Relaxed structures from a DFT study of an O vacancy in a stack of amorphous HfO2 between TiN(001) electrodes with 5.2 more O per nm²

They can include metastable forms and reference structures, such as a clean host or a free molecule. Learned potentials proposed many of the starting structures, and made any amorphous part.

A periodic cell (Hf53N65O117Ti65), relaxed in HSE06:
300
Lattice="10.79 0 0 0 10.79 0 0.7237 -0.3621 28.615" pbc="T T T"
Ti 1.742 1.506 0.037
Ti 3.452 3.925 0.033
Ti 0.956 5.54 0.031
Ti 5.184 6.479 0.017
Ti 10.103 3.1 0.099
N 9.682 5.185 0.148
Ti 2.468 8.11 0.107
N 2.107 10.173 0.088
Ti 4.352 10.613 0.077
N 6.348 0.234 0.244
N 3.896 1.884 0.179
N 1.373 3.509 0.239
N 5.551 4.381 0.231
N 2.999 6.043 0.163
N 7.215 6.845 0.167
N 0.537 7.657 0.232
N 4.762 8.551 0.209
N 8.862 9.334 0.167
N 10.454 1.058 0.28
N 7.98 2.701 0.271
N 1.784 1.444 2.215
N 5.949 2.28 2.224
N 10.089 3.114 2.239
N 3.454 3.945 2.196
N 7.618 4.779 2.228
N 0.962 5.595 2.227
N 5.12 6.451 2.217
N 9.255 7.257 2.222
N 2.606 8.115 2.19
Ti 4.729 8.553 2.248
N 6.79 8.929 2.226
Ti 2.101 10.167 2.242
N 4.276 10.591 2.197
Ti 6.417 0.273 2.278
N 8.426 0.62 2.253
Ti 10.424 0.982 2.281
Ti 3.955 1.866 2.255
Ti 7.945 2.706 2.28
Ti 1.424 3.502 2.305
Ti 5.525 4.307 2.254
Ti 9.7 5.223 2.302
Ti 3.003 6.035 2.265
Ti 7.236 6.825 2.28
Ti 0.486 7.713 2.262
Ti 8.893 9.319 2.268
N 0.107 9.762 2.274
Ti 1.762 1.477 4.338
N 3.868 1.864 4.346
Ti 3.453 3.945 4.327
N 5.543 4.348 4.348
Ti 0.948 5.553 4.349
N 3.047 6.004 4.324
N 7.198 6.847 4.326
Ti 2.681 8.082 4.339
N 4.697 8.511 4.322
N 2.211 10.17 4.326
Ti 4.263 10.56 4.311
N 6.357 0.2 4.367
Ti 8.455 0.612 4.415
N 10.506 1.028 4.367
Ti 5.958 2.258 4.381
N 8.023 2.681 4.374
Ti 10.107 3.063 4.362
N 1.381 3.525 4.366
Ti 7.625 4.767 4.37
N 9.674 5.18 4.361
Ti 5.146 6.461 4.351
Ti 9.229 7.281 4.402
N 0.547 7.676 4.363
Ti 6.727 8.915 4.369
N 8.844 9.343 4.364
Ti 0.142 9.802 4.42
Ti 10.495 1.027 6.448
Ti 1.434 3.494 6.423
Ti 5.516 4.24 6.419
Ti 9.73 5.19 6.438
Ti 3.005 5.989 6.385
N 5.125 6.407 6.435
Ti 7.233 6.803 6.386
Ti 4.691 8.578 6.387
Ti 2.224 10.195 6.423
N 4.289 10.577 6.445
Ti 6.344 0.25 6.477
N 1.798 1.448 6.488
Ti 3.902 1.828 6.461
N 5.95 2.254 6.523
Ti 7.997 2.676 6.464
N 10.107 3.101 6.489
N 3.466 3.914 6.479
N 7.62 4.749 6.501
N 0.979 5.585 6.49
N 9.275 7.263 6.52
Ti 0.561 7.686 6.46
N 2.641 8.094 6.466
N 6.77 8.914 6.498
Ti 8.843 9.327 6.456
N 10.933 9.757 6.531
N 8.435 0.606 6.555
N 3.034 5.968 8.424
N 3.855 1.853 8.497
N 8.018 2.656 8.541
N 1.418 3.525 8.534
N 5.586 4.292 8.51
N 9.683 5.206 8.522
Ti 5.166 6.367 8.481
N 7.205 6.823 8.457
N 4.688 8.504 8.492
N 2.246 10.182 8.496
N 6.339 0.2 8.56
N 10.525 1.027 8.551
Ti 7.649 4.792 8.647
Ti 1.025 5.546 8.645
Ti 9.18 7.299 8.615
N 0.622 7.694 8.556
Ti 2.754 8.048 8.573
N 8.8 9.319 8.624
Ti 0.252 9.813 8.614
Ti 6.646 8.855 8.674
Ti 8.469 0.574 8.774
Ti 1.761 1.482 8.848
Ti 5.989 2.25 8.803
Ti 10.105 3.062 8.789
Ti 3.449 3.907 8.803
Ti 4.225 -0.114 9.014
O 5.078 6.088 10.322
O 10.036 3.303 10.52
O 0.824 5.723 10.478
O 9.379 7.366 10.536
O 2.856 7.934 10.459
O 0.314 9.668 10.499
O 5.754 2.379 10.568
O 3.679 3.762 10.589
O 7.706 4.896 10.576
O 6.498 8.608 10.576
O 4.147 0.195 10.71
O 8.622 0.41 10.671
O 1.778 1.39 10.723
Hf 0.88 7.756 11.146
Hf 5.805 4.357 11.272
Hf 9.751 5.179 11.281
Hf 8.345 9.105 11.351
Hf 4.635 7.589 11.564
Hf 3.602 2.017 11.887
Hf 0.836 0.091 12.148
Hf 8.388 1.39 12.518
O 7.233 2.964 12.541
O 5.682 6.075 12.634
O 10.674 6.732 12.573
O 1.728 9.072 12.579
O 7.295 10.401 12.556
O 9.88 9.46 12.723
O 3.099 6.802 12.795
O 10.382 1.508 12.981
O 2.312 3.461 13.003
O 4.772 3.671 12.968
O 9.958 4.295 13.01
O 7.837 7.712 13.064
O 2.451 0.838 13.15
O 4.849 8.799 13.172
O 4.897 1.197 13.584
Hf 3.306 5.15 13.889
Hf 0.55 3.344 14.03
Hf 9.675 7.783 13.985
Hf 5.96 10.327 14.032
Hf 2.815 8.623 14.244
Hf 6.197 2.933 14.403
Hf 6.702 6.409 14.352
O 7.475 1.237 14.459
O 7.372 4.576 14.65
O 1.524 4.998 14.906
O 0.772 7.907 14.926
Hf 3.198 1.017 15.18
O 4.898 5.265 15.165
O 4.271 9.957 15.223
O 1.811 10.168 15.214
O 8.641 6.527 15.352
O 3.145 7 15.429
O 9.178 9.015 15.526
O 1.623 2.2 15.555
O 10.076 3.386 15.75
O 10.046 0.739 15.868
O 4.718 2.442 15.853
O 6.755 10.034 15.942
O 6.203 7.408 16.056
Hf 8.686 4.639 16.345
Hf 10.96 9.635 16.288
O 7.316 2.833 16.422
Hf 8.153 0.835 16.521
Hf 1.294 6.529 16.466
Hf 4.522 6.452 17.007
Hf 11.098 2.082 17.127
Hf 7.84 8.327 17.078
O 3.454 0.495 17.194
O 10.465 5.532 17.183
Hf 5.01 9.908 17.283
O 0.537 8.074 17.483
O 3.983 8.3 17.542
Hf 5.631 2.825 17.675
O 0.718 0.136 17.848
O 5.716 4.838 17.834
O 2.696 5.9 17.827
O 8.903 10 17.77
O 6.408 0.862 17.88
O 9.303 1.78 18.116
O 8.156 6.738 18.227
O 8.39 4.395 18.331
O 6.438 8.917 18.442
O 1.669 2.278 18.629
Hf 2.573 0.471 19.041
Hf 9.921 5.933 19.099
O 4.49 2.093 19.223
Hf 10.03 -0.236 19.433
O 4.871 6.568 19.351
O 4.503 10.274 19.413
O 10.644 4 19.47
O 6.774 2.917 19.611
Hf 6.824 5.533 19.58
Hf 8.844 2.923 19.863
O 9.62 8.455 19.87
Hf 6.238 0.727 19.962
Hf 2.881 6.164 19.99
O 0.886 6.613 19.984
O 1.253 9.94 19.972
O 2.909 4.164 20.116
O 8.267 0.747 20.323
Hf 5.207 8.408 20.307
O 10.548 1.566 20.496
Hf 1.248 3.009 20.631
O 8.62 5.125 20.623
O 7.096 7.349 20.559
O 3.035 8.062 20.79
O 2.624 1.368 20.867
Hf 4.415 3.091 21.01
Hf 0.733 8.363 21.103
O 6.414 9.824 21.241
O 5.621 4.704 21.323
Hf 8.452 8.517 21.604
O 10.104 9.955 21.583
O 5.504 1.496 21.719
O 8.892 2.939 21.979
O 11.346 4.349 22.056
O 2.947 5.95 22.139
O 9.847 7.192 22.105
O 5.196 7.456 22.183
Hf 9.558 1.016 22.393
O 2.961 3.043 22.515
O 3.895 10.021 22.457
Hf 9.411 5.011 22.682
Hf 2.719 0.842 22.889
O 0.683 1.396 23.026
O 8.107 10.347 22.986
Hf 3.446 7.879 23.109
O 1.376 8.387 23.05
Hf 5.836 -0.076 23.157
Hf 5.853 5.626 23.187
O 7.707 6.021 23.181
Hf 1.992 4.761 23.477
O 4.254 1.233 24.17
O 10.858 5.77 24.213
O 6.417 3.832 24.315
O 6.827 1.201 24.421
O 9.277 3.912 24.448
O 3.912 4.498 24.429
O 6.506 9.289 24.508
O 1.902 0.019 24.62
O 9.44 1.193 24.575
O 2.393 6.608 24.642
O 4.957 6.799 24.602
O 9.624 8.843 24.644
Hf 11.199 7.733 24.813
O 3.95 9.05 24.751
O 1.192 3.37 24.857
Hf 4.9 2.85 25.155
Hf 8.28 10.185 25.171
Hf 11.402 1.478 25.262
Hf 7.936 2.648 25.316
Hf 10.504 4.618 25.992
Hf 5.552 8.273 25.988
Hf 3.657 5.766 26.11
Hf 2.925 9.918 26.186
O 1.197 8.843 26.412
O 6.246 2.528 26.627
O 10.186 6.656 26.631
O 10.202 -0.211 26.809
O 2.24 1.028 26.823
O 8.063 0.975 26.791
O 10.657 2.677 26.849
O 4.042 3.781 26.807
O 8.512 4.205 26.795
O 1.694 5.221 26.81
O 5.666 6.25 26.847
O 7.484 8.792 26.762
O 4.917 10.125 26.844
O 3.571 7.775 26.875
Ti 11.297 9.584 28.091
Ti 9.101 0.384 28.297
Ti 6.729 1.874 28.285
Ti 10.003 6.839 28.432
Ti 8.306 4.403 28.581
Ti 7.533 8.589 28.583
